Relaxed point defects in TaAlPd6 (P63/mmc)

Each is one defect in a periodic cell, named by the atoms that it adds and removes. Nearby atoms may have rearranged, and its site needn't be the most stable one. Unless it was free, the lattice is the bulk crystal's, which may come from another functional.

One Pd vacancy (Al6Pd35Ta6), relaxed in r2SCAN:
47
Lattice="8.2817 4.7814 0 -8.2817 4.7814 0 27.6057 0 8.9793" pbc="T T T"
Pd -1.38 2.391 0
Ta -8.261 4.78 0.001
Ta -2.781 4.783 -0.001
Pd 0.002 4.782 0.004
Ta 2.761 4.781 0
Pd -1.38 7.172 0
Pd 1.397 7.24 0.043
Pd 4.122 7.236 0.034
Pd 2.771 3.158 2.203
Al 5.515 3.179 2.243
Al 11.041 3.184 2.243
Pd 9.692 5.521 2.178
Pd 12.393 5.53 2.181
Pd 1.381 5.568 2.246
Pd 4.145 5.571 2.243
Pd 6.91 5.579 2.247
Al 8.29 7.961 2.236
Pd 6.889 0.804 2.254
Pd 8.266 3.178 2.262
Pd 5.528 7.964 2.253
Pd 12.423 2.391 4.49
Pd 15.184 2.393 4.49
Ta 8.282 4.781 4.49
Pd 11.044 4.781 4.483
Ta 13.8 4.785 4.486
Pd 16.563 4.781 4.49
Ta 19.327 4.778 4.493
Pd 22.083 4.782 4.497
Pd 9.664 7.168 4.452
Pd 12.423 7.172 4.49
Pd 15.181 7.176 4.527
Pd 17.943 7.17 4.489
Al 19.33 1.602 6.737
Pd 15.183 3.995 6.734
Pd 17.957 3.977 6.725
Pd 26.217 3.984 6.732
Al 16.555 6.383 6.743
Pd 19.317 6.38 6.726
Al 22.086 6.378 6.736
Pd 24.861 6.385 6.717
Pd 20.7 8.773 6.736
Pd 22.075 1.624 6.776
Pd 20.734 4.033 6.799
Pd 23.435 4.042 6.802
Pd 29.005 2.327 8.945
Pd 23.448 7.104 8.936
Pd 33.125 4.781 8.975
